Relaxed structures: amorphous SiO2/HfO2 with an oxide layer of 75% Mg and 25% Cs

Each slab has the added oxide between SiO2 below and HfO2 above. Learned potentials melted, quenched and relaxed it. DFT then relaxed only its middle, for up to 12 steps.

A slab (Cs2Hf24Mg6O103Si24), relaxed in r2SCAN:
159
Lattice="10.5 0 0 0 10.5 0 0 0 29" pbc="T T F"
O 8.869 8.301 5.471
O 10.175 5.834 5.592
O 0.759 0.532 5.728
O 6.502 7.397 5.718
O 6.655 10.052 5.721
O 0.396 3.266 5.774
O 6.299 2.237 5.857
O 8.28 4 5.872
O 0.887 8.255 6.033
Si 7.415 8.677 6.115
Si 10.03 7.358 6.159
Si 9.808 4.388 6.266
O 5.803 4.938 6.27
Si 6.811 3.659 6.464
Si 0.844 1.93 6.579
Si 6.358 0.833 6.702
Si 0.954 9.727 6.714
Si 6.037 6.415 6.913
O 2.39 1.992 7.142
O 4.859 0.7 7.418
O 2.43 9.941 7.382
O 7.738 0.859 7.601
O 4.779 7.23 7.555
O 9.678 7.114 7.722
O 10.159 9.803 7.736
O 10.222 1.77 7.778
O 7.6 8.695 7.757
Si 3.263 0.778 7.852
O 9.866 4.404 7.881
O 6.827 3.411 8.06
O 7.197 6.24 8.072
Si 9.21 0.554 8.248
Si 8.287 7.394 8.49
O 2.878 5.903 8.622
O 4.265 3.652 8.879
Si 3.914 7.117 8.898
O 3.237 8.502 9.266
O 2.811 0.672 9.402
Si 5.795 3.178 9.359
Si 10.272 4.063 9.384
Si 2.969 4.485 9.403
O 1.452 3.829 9.537
O 9.278 0.446 9.859
O 8.843 8.119 9.899
O 5.479 1.717 10.04
O 9.744 5.456 10.061
O 9.555 2.882 10.189
Si 2.635 9.693 10.175
O 4.726 6.717 10.263
O 6.528 4.149 10.45
O 1.096 9.17 10.461
O 3.296 4.715 10.998
Si 10.019 8.742 10.976
Si 9.496 1.486 11.144
Si 4.521 1.105 11.332
O 3.773 10.077 11.296
Si 9.763 5.799 11.633
Si 4.212 5.957 11.619
O 3.446 2.163 11.773
Mg 1.885 3.24 11.769
O 10.066 7.364 11.908
O 8.136 1.54 11.967
Si 6.797 4.551 11.998
O 0.275 1.955 12.119
O 9.758 9.906 12.072
O 0.526 5.024 12.241
O 8.296 5.272 12.316
O 5.613 5.602 12.377
O 5.653 0.842 12.486
O 3.207 6.564 12.686
Si 6.944 1.676 13.04
O 6.597 3.292 12.956
Si 0.368 2.353 13.815
O 1.606 3.432 13.768
Hf 1.673 5.742 13.859
Mg 0.153 9.698 13.876
O 9.524 3.092 14.349
O 1.454 7.853 14.285
O 0.622 0.956 14.526
O 7.193 1.284 14.548
Mg 8.834 4.903 14.565
Cs 5.051 7.671 14.788
Cs 4.037 2.216 14.851
O 10.454 5.912 14.998
O 7.093 4.776 15.442
O 2.911 5.326 15.367
Mg 8.32 2.318 15.702
O 9.98 9.176 15.748
Hf 0.653 7.582 16.035
O 2.326 8.394 17.037
O 8.382 1.047 17.233
O 8.669 3.624 17.256
Hf 3.089 4.957 17.299
Hf 6.996 4.979 17.341
O 4.867 0.785 17.441
O 5.036 5.995 17.38
O 1.243 6.099 17.445
O 8.568 6.25 17.401
Hf 9.849 10.174 17.526
O 1.378 0.453 17.61
O 1.665 3.543 17.747
O 4.303 3.452 17.673
O 5.168 8.836 17.812
Mg 6.6 10.266 17.806
Hf 3.297 9.972 17.945
Mg 10.32 4.716 17.964
O 8.122 9.137 18.196
O 10.475 8.404 18.324
O 6.683 3.476 18.83
Hf 1.249 2.031 18.95
Hf 5.051 2.15 18.913
Hf 8.422 2.333 18.916
Hf 4.898 7.269 18.934
Hf 1.571 7.391 19.009
Hf 8.644 7.406 18.976
O 10.152 3.268 19.322
O 3.188 6.03 19.3
O 10.044 0.761 19.381
O 6.721 0.938 19.441
O 3.183 1.106 19.42
O 6.753 6.475 19.377
O 10.274 6.194 19.538
O 3.147 8.692 19.457
O 1.438 2.092 21.093
O 4.942 2.087 21.092
O 8.446 2.091 21.096
O 1.442 7.343 21.105
O 4.944 7.338 21.101
O 8.449 7.34 21.1
O 1.445 4.815 21.3
O 4.941 4.811 21.29
O 8.447 4.814 21.295
O 1.446 10.062 21.293
O 4.947 10.06 21.287
O 8.45 10.063 21.29
Hf 3.196 0.677 21.572
Hf 6.698 0.678 21.576
Hf 10.197 0.682 21.578
Hf 3.195 5.929 21.588
Hf 6.694 5.928 21.581
Hf 10.196 5.932 21.589
Hf 1.443 3.34 22.683
Hf 4.942 3.34 22.678
Hf 8.444 3.342 22.682
Hf 1.447 8.596 22.688
Hf 4.948 8.594 22.682
Hf 8.449 8.594 22.683
O 3.192 2.047 23.043
O 6.693 2.047 23.049
O 10.194 2.049 23.053
O 3.196 4.488 23.115
O 6.691 4.489 23.105
O 10.193 4.491 23.115
O 3.196 7.301 23.059
O 6.699 7.298 23.053
O 10.196 7.302 23.063
O 3.199 9.743 23.106
O 6.697 9.74 23.104
O 10.197 9.745 23.11

A slab (Cs2Hf24Mg6O103Si24), relaxed in r2SCAN:
159
Lattice="10.5 0 0 0 10.5 0 0 0 29" pbc="T T F"
O 4.819 0.511 5.479
O 2.461 5.691 5.643
O 5.513 8.206 5.631
O 1.726 8.403 5.746
O 7.354 10.024 5.747
O 10.147 10.12 5.719
O 2.208 0.648 5.807
O 3.628 3.132 5.833
O 5.112 5.533 5.819
O 7.657 6.452 5.784
O 10.402 6.494 6.013
Si 5.764 9.775 6.074
Si 3.611 1.467 6.155
Si 3.704 4.766 6.245
Si 6.106 6.777 6.223
Si 1.202 9.896 6.226
Si 1.471 6.856 6.28
Si 8.765 9.824 6.564
Si 8.962 6.721 6.755
O 8.879 8.307 7.16
O 5.441 9.821 7.681
O 8.666 0.412 7.753
O 3.866 1.414 7.756
O 6.324 6.992 7.828
O 1.096 9.805 7.83
O 8.414 3.063 7.901
O 3.632 4.993 7.866
O 1.766 6.825 7.889
O 8.94 5.704 8.034
Si 5.03 0.634 8.573
O 6.371 1.542 8.623
Si 7.987 1.631 8.55
Si 3.048 6.274 8.711
Si 8.961 4.293 8.831
O 4.09 7.516 8.909
O 0.04 3.918 9.192
Si 5.674 7.445 9.209
Si 1.01 10.227 9.344
O 0.709 1.302 9.455
O 10.367 9.246 9.936
O 2.455 3.074 10.014
O 6.33 8.72 9.969
O 4.535 0.512 10.102
O 8.52 1.628 10.091
Si 0.841 2.779 10.148
O 5.033 3.907 10.08
O 7.845 4.4 10.086
O 2.331 9.754 10.117
O 2.831 5.623 10.166
O 6.047 6.283 10.244
Si 3.466 4.165 10.569
Si 6.335 4.754 10.598
Si 3.374 10.466 11.125
O 8.573 8.275 11.435
Si 7.111 8.963 11.363
Si 9.974 9.09 11.478
O 7.167 0.044 11.627
Si 8.391 1.155 11.652
O 0.394 2.768 11.675
O 9.723 0.155 11.978
O 4.133 9.307 11.977
O 2.662 0.932 12.167
O 3.601 4.251 12.209
O 6.168 4.795 12.25
O 4.285 6.785 12.454
O 0.517 8.426 12.512
O 6.417 8.301 12.693
Mg 0.831 1.188 12.778
O 8.201 2.189 12.801
Si 4.691 5.275 12.84
Si 4.778 8.238 12.947
Cs 9.28 4.809 12.971
Cs 5.402 1.769 13.962
O 4.693 5.245 14.435
O 0.373 0.11 14.543
O 4.76 8.561 14.505
Hf 0.39 8.668 14.506
O 9.015 8.235 14.776
Mg 6.999 8.638 14.798
O 6.81 6.685 15.496
O 1.738 7.577 15.509
Mg 9.194 0.52 15.711
Si 5.733 5.451 15.654
O 7.243 10.387 15.671
O 6.377 4.001 15.827
Mg 3.707 8.097 16.007
Mg 8.697 6.942 16.201
O 10.085 5.93 17.05
O 4.869 5.961 16.966
O 10.35 1.353 17.172
O 5.304 8.761 17.328
O 0.053 8.931 17.297
O 5.363 1.72 17.37
O 7.877 1.788 17.445
O 7.924 8.428 17.441
O 2.488 1.755 17.526
O 2.25 5.294 17.529
O 2.65 8.928 17.477
Hf 6.55 0.061 17.61
Hf 1.215 7.074 17.61
Hf 6.645 3.377 17.727
O 7.559 5.358 17.701
Mg 1.475 3.473 17.848
Hf 1.277 0.068 17.872
Hf 6.454 7.105 17.99
O 10.284 3.605 18.789
O 5.035 3.749 18.848
Hf 3.936 1.837 18.926
Hf 9.265 1.809 18.942
Hf 3.706 5.343 18.945
Hf 9.201 5.332 18.947
Hf 9.237 8.795 19.008
Hf 3.962 8.877 19.045
O 5.087 0.055 19.17
O 10.368 7.077 19.231
O 5.021 7.051 19.337
O 7.835 10.476 19.278
O 10.408 0.057 19.365
O 7.848 3.486 19.444
O 2.511 7.12 19.359
O 2.588 0.064 19.475
O 2.63 3.565 19.48
O 7.82 7.105 19.535
O 3.728 1.813 21.095
O 8.981 1.813 21.113
O 3.724 5.312 21.095
O 8.976 5.317 21.113
O 3.729 8.826 21.096
O 8.985 8.823 21.114
O 1.198 1.813 21.3
O 6.455 1.815 21.305
O 1.196 5.312 21.296
O 6.45 5.317 21.299
O 1.201 8.815 21.301
O 6.456 8.818 21.305
Hf 2.316 0.065 21.582
Hf 7.57 0.066 21.599
Hf 2.312 3.563 21.579
Hf 7.566 3.566 21.595
Hf 2.311 7.064 21.578
Hf 7.565 7.066 21.596
Hf 4.975 1.815 22.686
Hf 10.233 1.811 22.696
Hf 4.974 5.315 22.684
Hf 10.23 5.311 22.695
Hf 4.978 8.818 22.684
Hf 10.235 8.813 22.696
O 3.682 7.067 23.047
O 0.882 0.062 23.116
O 3.685 0.07 23.057
O 6.125 0.065 23.118
O 8.939 0.066 23.075
O 0.878 3.562 23.114
O 3.681 3.566 23.052
O 6.121 3.568 23.113
O 8.935 3.564 23.069
O 0.878 7.059 23.111
O 6.12 7.066 23.115
O 8.935 7.066 23.069

A slab (Cs2Hf24Mg6O103Si24), relaxed in r2SCAN:
159
Lattice="10.5 0 0 0 10.5 0 0 0 29" pbc="T T F"
O 3.032 5.545 5.48
O 1.016 7.548 5.514
O 3.666 2.724 5.556
O 10.329 9.98 5.705
O 8.821 7.913 5.781
O 4.324 0.111 5.941
O 6.169 8.656 5.905
O 1.853 0.997 6.088
O 6.963 6.157 6.144
O 3.54 8.05 6.142
O 9.912 2.078 6.201
Si 3.625 4.202 6.246
Si 2.386 6.914 6.161
Si 10.304 8.427 6.183
Si 3.38 1.358 6.408
Si 7.364 7.682 6.448
Si 0.332 0.782 6.523
Si 4.714 9.126 6.486
O 7.902 3.769 6.633
O 5.187 4.408 6.613
O 10.488 4.592 6.925
Si 6.7 4.818 6.99
Si 9.413 3.357 7.068
O 2.556 3.998 7.469
O 1.871 6.428 7.645
O 10.494 8.426 7.813
Si 1.29 4.928 7.881
O 3.558 1.579 8.015
O 7.48 7.823 8.048
O 0.295 0.471 8.127
O 4.841 9.188 8.087
O 9.469 2.91 8.629
O 6.757 5.049 8.602
Si 10.331 9.633 8.902
O 4.723 3.605 9.229
O 8.767 9.756 9.343
Si 4.153 2.121 9.432
O 0.807 4.528 9.419
Si 7.747 8.488 9.494
Si 4.909 9.719 9.596
O 5.102 0.807 9.81
Si 5.775 4.706 9.848
Si 10.363 3.23 9.911
O 0.887 9.293 10.094
O 6.273 8.945 10.172
O 0.794 1.981 10.3
O 5.035 5.977 10.423
O 8.48 7.514 10.524
O 3.653 9.1 10.477
O 3.24 2.398 10.721
O 6.748 3.974 10.928
O 9.334 3.289 11.149
Si 2.103 9.372 11.158
Si 1.902 1.902 11.492
Mg 5.379 7.498 11.486
O 2.229 0.345 11.793
Si 8.079 4.037 11.834
O 8.729 5.479 12.073
Si 8.492 7.07 12.115
Cs 2.749 5.386 12.352
O 1.958 8.478 12.475
O 6.974 7.32 12.581
O 1.506 2.757 12.743
O 9.548 7.714 13.107
O 4.584 7.717 13.242
O 7.675 3.349 13.256
Mg 3.523 9.251 13.56
O 5.459 4.868 13.924
Mg 0.514 8.687 13.968
Cs 7.734 0.373 14.269
O 4.606 0.233 14.389
Mg 0.783 3.096 14.444
Hf 5.962 6.83 14.39
O 0.73 0.054 14.498
Si 6.802 4.117 14.455
O 0.291 5.049 14.837
O 7.622 5.449 14.892
Mg 9.195 6.593 15.084
O 7.357 8.069 15.235
O 2.945 9.18 15.487
O 6.586 3.024 15.636
O 2.458 3.786 15.574
O 2.567 6.394 15.66
O 0.016 7.924 15.699
Si 3.873 0.029 15.772
Si 1.571 5.152 15.792
Si 1.038 0.706 15.911
O 0.208 2.101 16.047
O 2.7 1.131 16.175
O 5.193 7.259 16.29
Hf 3.283 7.756 16.872
O 4.777 9.998 17.072
O 8.596 6.859 17.193
Hf 6.949 8.072 17.161
O 0.782 10.213 17.218
O 4.849 4.547 17.431
O 1.166 4.831 17.374
O 8.39 9.525 17.45
Hf 3.084 3.335 17.52
Hf 6.491 3.226 17.636
O 8.361 4.032 17.634
Hf 10.173 8.301 17.573
Mg 10.247 3.148 17.852
O 1.552 7.535 17.985
O 4.543 2.113 18.122
O 6.882 1.447 18.449
O 1.709 2.327 18.489
O 3.934 7.315 18.72
O 6.671 6.779 18.771
O 9.804 1.56 18.902
Hf 8.401 5.594 18.917
Hf 4.934 0.324 18.952
Hf 8.361 0.25 19.055
Hf 1.155 0.538 19.079
Hf 4.939 5.721 19.076
Hf 1.194 5.876 19.134
O 9.974 6.922 19.208
O 3.039 4.604 19.381
O 3.056 10.156 19.404
O 6.579 4.321 19.51
O 10.184 4.439 19.521
O 6.516 9.615 19.481
O 10.142 9.587 19.518
O 1.331 0.347 21.16
O 4.838 0.349 21.155
O 8.341 0.343 21.164
O 1.327 5.595 21.161
O 4.837 5.594 21.157
O 8.333 5.593 21.16
O 1.331 3.07 21.349
O 4.834 3.073 21.35
O 8.332 3.066 21.35
O 4.839 8.324 21.34
O 1.336 8.322 21.352
O 8.341 8.319 21.352
Hf 3.082 4.19 21.642
Hf 6.585 4.19 21.644
Hf 10.081 4.189 21.642
Hf 3.088 9.442 21.638
Hf 6.592 9.442 21.639
Hf 10.088 9.442 21.65
Hf 1.334 1.606 22.741
Hf 4.836 1.607 22.739
Hf 8.334 1.605 22.745
Hf 1.332 6.856 22.741
Hf 4.835 6.859 22.734
Hf 8.335 6.854 22.742
O 3.09 0.318 23.106
O 6.586 0.318 23.108
O 10.089 0.317 23.121
O 3.083 5.57 23.107
O 6.586 5.568 23.113
O 10.083 5.565 23.113
O 3.083 2.758 23.169
O 6.583 2.759 23.174
O 10.082 2.757 23.17
O 3.089 8.009 23.163
O 6.583 8.009 23.164
O 10.085 8.007 23.177

A slab (Cs2Hf24Mg6O103Si24), relaxed in r2SCAN:
159
Lattice="10.5 0 0 0 10.5 0 0 0 29" pbc="T T F"
O 9.397 2.346 5.374
O 0.727 4.237 5.408
O 8.346 4.826 5.381
O 1.41 1.772 5.844
Si 9.644 3.925 5.776
O 10.32 10.194 5.865
O 6.551 6.678 5.988
O 3.377 3.662 6.052
Si 10.37 1.303 6.16
Si 1.814 3.294 6.254
O 2.364 9.515 6.369
Si 7.235 5.285 6.498
O 6.019 4.172 6.643
O 4.699 8.564 6.593
Si 0.819 9.331 6.82
O 4.219 6.012 6.913
Si 4.443 4.417 7.035
Si 5.361 7.169 6.98
O 0.429 7.787 7.148
O 9.6 4.135 7.363
Si 3.451 9.07 7.497
O 9.992 1.498 7.742
O 1.483 3.366 7.852
O 7.773 5.666 8.007
O 2.749 7.837 8.335
O 0.869 9.965 8.32
Si 0.24 4.218 8.482
Si 1.226 7.245 8.497
O 5.928 7.349 8.508
O 4.053 10.207 8.5
O 4.112 3.984 8.56
O 0.948 5.666 8.593
Si 10.428 0.563 8.995
Si 7.46 6.926 9.015
O 8.574 8.042 9.027
O 6.456 0.031 9.492
O 9.114 0.143 9.778
Si 4.888 0.186 9.768
O 10.166 3.732 9.915
O 4.422 1.759 10.044
Si 4.576 3.368 9.955
O 0.734 7.732 9.988
O 0.819 1.415 10.101
O 6.099 3.749 10.445
Si 7.698 0.074 10.566
O 7.402 6.464 10.591
Si 0.282 2.681 10.979
O 3.761 4.322 11.007
Mg 8.834 7.936 10.974
O 4.497 9.846 11.096
O 7.446 1.545 11.234
Mg 5.782 5.826 11.36
Si 1.2 7.556 11.524
O 4.488 7.151 11.564
O 7.771 9.421 11.644
Si 6.746 2.867 11.72
O 1.49 3.45 11.748
O 1.756 6.046 11.79
O 2.345 8.646 11.898
Si 2.527 4.662 11.994
Si 3.997 8.562 11.975
O 9.854 2.163 12.171
O 7.824 3.871 12.415
O 10.398 7.867 12.419
Cs 2.809 1.057 12.618
O 5.495 2.616 12.717
O 5.915 5.347 13.33
O 3.12 4.588 13.516
O 4.336 9 13.546
O 0.287 0.294 13.739
Si 9.844 1.561 13.684
Si 7.401 4.8 13.687
Mg 0.51 8.893 14.049
O 8.556 5.771 14.153
Hf 4.857 3.673 14.323
O 8.38 1.242 14.362
Cs 7.329 8.745 14.442
O 10.212 2.884 14.7
O 2.206 7.921 14.704
O 6.917 3.713 14.903
Mg 2.882 5.986 15.022
Si 3.696 8.527 14.988
O 4.11 1.954 15.092
Mg 10.015 4.963 15.052
O 4.53 7.328 15.671
Hf 8.204 2.454 15.934
O 4.295 4.761 15.939
O 10.222 9.101 15.894
O 3.665 9.895 15.93
O 1.718 1.102 15.973
O 1.298 5.061 15.95
Si 3.364 0.986 16.125
Mg 0.906 2.946 16.27
O 8.953 4.257 16.598
Hf 0.469 10.356 17.007
O 9.843 1.549 17.277
O 6.945 1.878 17.29
Hf 4.801 5.864 17.489
O 3.491 1.533 17.621
O 6.649 6.938 17.591
O 2.957 6.958 17.636
O 10.031 6.442 17.838
Hf 1.471 5.55 17.942
Hf 8.121 5.431 18.031
O 0.957 3.603 18.238
O 6.235 4.478 18.213
O 3.314 4.555 18.509
O 1.119 9.172 18.556
O 8.398 9.081 18.769
O 4.849 9.228 18.908
Hf 3.024 2.668 19.134
Hf 6.684 2.653 19.08
Hf 9.971 2.456 19.188
Hf 9.989 7.957 19.179
Hf 3.198 8.188 19.201
Hf 6.595 8.225 19.159
O 8.541 3.913 19.25
O 4.775 6.803 19.6
O 8.294 1.431 19.697
O 1.304 1.545 19.673
O 4.87 1.96 19.695
O 8.254 6.712 19.71
O 1.345 6.757 19.694
O 3.072 2.727 21.294
O 6.572 2.729 21.295
O 10.066 2.731 21.296
O 3.071 7.979 21.306
O 6.573 7.981 21.307
O 10.064 7.983 21.308
O 3.073 0.201 21.491
O 6.574 0.201 21.494
O 10.073 0.203 21.494
O 3.074 5.454 21.498
O 6.575 5.454 21.499
O 10.074 5.456 21.502
Hf 1.323 1.317 21.777
Hf 4.825 1.316 21.777
Hf 8.323 1.319 21.78
Hf 1.324 6.569 21.791
Hf 4.826 6.568 21.791
Hf 8.323 6.572 21.794
Hf 3.074 3.978 22.88
Hf 6.575 3.978 22.882
Hf 10.074 3.98 22.883
Hf 3.074 9.234 22.886
Hf 6.574 9.234 22.889
Hf 10.072 9.236 22.89
O 1.323 2.686 23.248
O 4.823 2.685 23.249
O 8.322 2.686 23.255
O 1.327 5.126 23.314
O 4.824 5.125 23.313
O 8.325 5.127 23.315
O 1.321 7.94 23.261
O 4.822 7.939 23.263
O 8.321 7.94 23.269
O 1.325 10.381 23.308
O 4.822 10.381 23.309
O 8.324 10.383 23.311

A slab (Cs2Hf24Mg6O103Si24), relaxed in r2SCAN:
159
Lattice="10.5 0 0 0 10.5 0 0 0 29" pbc="T T F"
O 9.19 0.723 5.398
O 6.332 1.3 5.378
O 3.861 0.31 5.541
O 1.359 10.039 5.624
O 3.289 8.157 5.805
O 3.444 5.372 5.957
Si 7.74 1.018 6.152
Si 4.929 1.329 6.231
Si 2.856 9.693 6.187
Si 10.483 0.13 6.27
O 4.402 2.863 6.312
Si 3.821 6.833 6.584
O 5.456 6.79 6.601
Si 3.469 4.04 6.907
O 7.414 4.981 6.871
O 7.447 10.14 6.934
O 1.947 3.514 6.957
O 8.003 7.577 6.967
O 0.426 1.409 7.14
O 7.867 2.301 7.139
O 9.841 3.925 7.105
O 9.927 9.384 7.143
Si 6.879 6.454 7.296
Si 0.567 2.962 7.531
Si 8.284 3.799 7.566
Si 8.409 9.022 7.572
O 5.157 0.792 7.765
O 3.045 9.826 7.817
O 3.082 6.84 8.062
O 3.98 4.497 8.412
O 5.314 8.679 8.585
Si 4.472 10.071 8.591
O 6.716 6.516 8.915
O 0.556 2.949 9.149
O 8.104 3.951 9.158
Si 3.424 5.776 9.225
O 8.279 9.181 9.164
Si 5.722 7.528 9.697
O 2.124 5.213 9.976
O 4.095 10.261 10.124
O 4.426 6.629 10.192
Si 0.933 4.128 10.283
O 10.175 5.04 10.541
Cs 0.501 0.39 10.562
Si 7.415 3.849 10.627
O 5.777 3.973 10.619
O 9.031 7.277 10.643
Si 8.136 8.623 10.722
O 6.541 8.188 10.904
O 4.084 2.067 11.114
O 7.84 2.405 11.28
Si 4.472 0.528 11.507
Si 9.233 5.945 11.537
O 1.364 3.356 11.632
O 7.856 5.077 11.562
O 6.077 0.474 11.788
Si 4.886 3.295 11.792
O 8.661 9.592 11.843
Cs 2.203 7.883 12.142
Si 7.007 1.634 12.491
O 3.73 4.138 12.525
O 3.537 10.48 12.644
O 5.889 2.764 12.942
Si 2.22 3.741 12.97
O 9.803 6.253 12.962
O 0.155 0.739 13.438
O 1.802 5.099 13.722
Mg 9.037 10.115 13.694
O 7.82 1.206 13.78
O 1.859 2.517 13.984
Mg 2.845 0.752 14.231
O 3.811 6.99 14.37
Si 0.281 1.97 14.464
Mg 10.385 5.318 14.516
O 9.807 3.259 14.591
Si 2.627 6.07 14.905
O 1.281 6.848 15.284
O 9.502 8.939 15.277
O 2.506 9.8 15.414
Mg 8.034 2.411 15.504
Mg 0.943 8.656 15.586
Mg 5.111 7.508 15.71
O 3.645 1.677 15.767
O 0.273 1.242 15.945
O 6.589 8.783 15.896
O 6.202 2.978 16.017
O 6.539 6.1 15.989
O 3.147 5.095 16.056
O 9.454 5.904 16.102
Hf 8.127 7.472 16.141
O 8.015 0.694 16.591
Si 4.862 2.304 16.622
Hf 9.802 0.09 17.238
Hf 3.111 10.471 17.157
O 5.088 0.873 17.442
O 8.303 3.595 17.419
Hf 6.397 4.696 17.516
O 4.455 8.831 17.459
O 1.023 9.273 17.517
Hf 6.603 10.044 17.634
O 4.539 3.504 17.673
O 1.078 4.13 17.711
O 8.489 8.846 17.672
Hf 9.752 5.017 17.87
Hf 3.082 4.921 18.04
O 7.858 6.214 18.154
O 2.203 1.259 18.335
O 4.942 5.994 18.343
O 9.938 1.444 18.704
O 2.577 6.764 18.748
O 10.217 6.686 18.97
O 7.203 0.756 19.107
Hf 1.135 2.643 19.198
Hf 4.445 7.771 19.174
Hf 1.16 8.155 19.216
Hf 8.107 2.47 19.262
Hf 8.411 7.731 19.343
O 6.406 8.597 19.367
O 6.695 3.913 19.485
O 9.825 3.844 19.69
O 2.698 3.889 19.722
O 2.928 9.127 19.694
O 9.9 9.116 19.769
O 1.155 2.656 21.343
O 4.651 2.656 21.345
O 8.153 2.656 21.344
O 1.155 7.907 21.348
O 4.652 7.906 21.348
O 8.15 7.908 21.348
O 1.152 5.178 21.536
O 4.653 5.178 21.541
O 8.153 5.178 21.539
O 1.152 10.427 21.539
O 4.655 10.43 21.537
O 8.152 10.428 21.542
Hf 2.902 4.06 21.829
Hf 6.402 4.061 21.829
Hf 9.902 4.06 21.828
Hf 2.903 9.31 21.832
Hf 6.401 9.309 21.834
Hf 9.902 9.31 21.833
Hf 1.153 1.395 22.925
Hf 4.654 1.395 22.926
Hf 8.153 1.393 22.927
Hf 1.153 6.643 22.927
Hf 4.652 6.644 22.93
Hf 8.153 6.644 22.927
O 2.901 2.684 23.301
O 6.403 2.678 23.296
O 9.902 2.68 23.297
O 2.902 7.934 23.304
O 6.399 7.929 23.304
O 9.903 7.931 23.302
O 2.904 0.244 23.354
O 6.402 0.238 23.363
O 9.903 0.24 23.359
O 2.9 5.492 23.355
O 6.404 5.489 23.358
O 9.903 5.49 23.356

A slab (Cs2Hf24Mg6O103Si24), relaxed in r2SCAN:
159
Lattice="10.5 0 0 0 10.5 0 0 0 29" pbc="T T F"
O 3.067 4.83 5.437
O 4.667 7.1 5.505
O 5.625 4.54 5.557
O 2.52 8.545 5.632
O 5.421 1.825 5.817
O 1.335 2.779 5.846
O 4.965 9.688 5.949
O 0.708 10.421 5.889
Si 4.436 5.567 5.951
O 0.04 7.7 5.966
O 9.241 5.176 6.077
Si 4.02 8.399 6.241
O 3.071 0.876 6.338
O 7.597 3.036 6.316
Si 1.106 8.886 6.349
Si 5.995 3.208 6.421
Si 1.522 1.25 6.452
Si 2.011 4.146 6.479
Si 4.64 0.647 6.583
Si 10.241 6.297 6.745
O 1.077 5.396 6.933
Si 8.636 4.002 7.046
O 4.352 5.691 7.571
O 9.753 3.099 7.787
O 2.792 3.655 7.832
O 5.402 3.393 7.946
O 3.855 8.33 7.871
O 1.115 1.322 7.997
O 1.316 8.785 7.976
O 5.012 0.699 8.167
O 7.817 4.798 8.203
O 9.558 6.74 8.164
Si 4.153 4.334 8.431
Si 10.461 2.067 8.805
Si 2.661 8.774 8.893
Si 8.626 5.834 9.132
O 2.993 10.219 9.526
Si 4.345 0.589 9.646
O 9.651 0.966 9.752
O 7.58 6.856 9.792
O 0.647 3.043 9.928
O 4.243 4.776 9.947
O 2.593 7.75 10.139
O 4.008 2.056 10.234
Cs 7.02 2.528 10.349
O 9.216 4.934 10.295
O 5.547 10.404 10.492
Si 7.169 6.944 11.346
Si 9.793 0.556 11.375
Si 0.76 3.179 11.547
Si 4.564 5.114 11.504
O 5.995 5.879 11.635
O 6.902 8.465 11.642
Si 3.119 7.705 11.687
O 0.275 9.822 11.705
Si 3.713 2.329 11.884
Si 9.135 4.952 11.925
Si 5.702 9.56 11.867
O 2.258 3.048 12.001
O 3.436 6.145 12.027
O 4.448 8.564 11.958
O 8.388 0.231 12.067
O 10.295 1.955 12.101
O 4.669 3.672 12.225
O 0.194 4.575 12.203
O 8.492 6.46 12.268
O 3.893 1.002 12.646
O 8.147 3.917 12.564
O 2.111 8.363 12.71
Si 0.751 9.126 13.14
O 6.192 10.377 13.165
Si 7.785 10.346 13.646
Mg 8.884 2.68 13.778
O 10.461 7.957 13.888
Mg 8.736 7.201 14.213
O 8.025 8.935 14.305
O 0.878 10.248 14.307
O 8.326 1.056 14.54
O 10.444 3.106 14.747
Cs 3.936 9.544 14.971
Hf 0.502 1.416 15.612
Mg 0.298 4.816 15.655
O 9.288 6.146 15.707
Mg 0.058 8.73 15.763
O 2.174 5.132 15.934
O 2.318 1.734 15.989
Mg 3.251 3.514 16.247
O 10.357 10.298 16.944
O 0.914 7.771 17.202
O 10.453 2.321 17.371
O 4.295 2.322 17.49
O 3.95 7.399 17.53
O 7.238 7.421 17.51
O 7.378 2.186 17.638
O 4.062 4.867 17.604
O 7.267 4.913 17.617
O 0.265 5.065 17.689
Hf 8.915 6.129 17.732
Hf 2.231 6.169 17.733
O 4.123 10.209 17.678
O 7.359 10.189 17.687
Mg 2.645 1.029 17.904
Hf 5.626 6.248 18.049
Hf 5.726 1.002 18.127
Hf 8.996 0.994 18.055
O 2.145 2.544 19.025
O 9.272 7.709 18.993
Hf 0.558 8.819 19.029
Hf 0.38 3.57 19.091
Hf 3.882 8.807 19.113
Hf 7.426 8.773 19.099
Hf 3.941 3.557 19.172
Hf 7.407 3.576 19.175
O 2.152 7.649 19.386
O 2.08 10.207 19.396
O 9.153 2.423 19.508
O 2.2 4.989 19.501
O 9.05 4.966 19.544
O 5.642 7.677 19.455
O 5.678 2.401 19.59
O 5.658 4.962 19.628
O 9.238 10.168 19.566
O 5.7 10.171 19.658
O 0.413 3.803 21.245
O 3.91 3.801 21.247
O 7.41 3.802 21.245
O 0.412 9.053 21.243
O 3.911 9.051 21.244
O 7.412 9.052 21.242
O 0.413 1.08 21.438
O 3.913 1.079 21.439
O 7.412 1.079 21.438
O 0.413 6.329 21.439
O 3.912 6.328 21.442
O 7.413 6.328 21.438
Hf 2.161 5.215 21.73
Hf 5.662 5.215 21.73
Hf 9.163 5.215 21.729
Hf 2.162 10.466 21.728
Hf 5.662 10.466 21.727
Hf 9.163 10.466 21.727
Hf 0.413 2.551 22.828
Hf 3.913 2.551 22.829
Hf 7.412 2.551 22.828
Hf 0.413 7.802 22.828
Hf 3.913 7.801 22.829
Hf 7.413 7.801 22.826
O 2.159 3.846 23.205
O 5.662 3.847 23.204
O 9.162 3.844 23.201
O 2.16 9.096 23.202
O 5.663 9.097 23.201
O 9.161 9.095 23.199
O 2.163 1.404 23.253
O 5.662 1.405 23.253
O 9.162 1.404 23.252
O 2.162 6.655 23.254
O 5.664 6.656 23.252
O 9.162 6.654 23.253
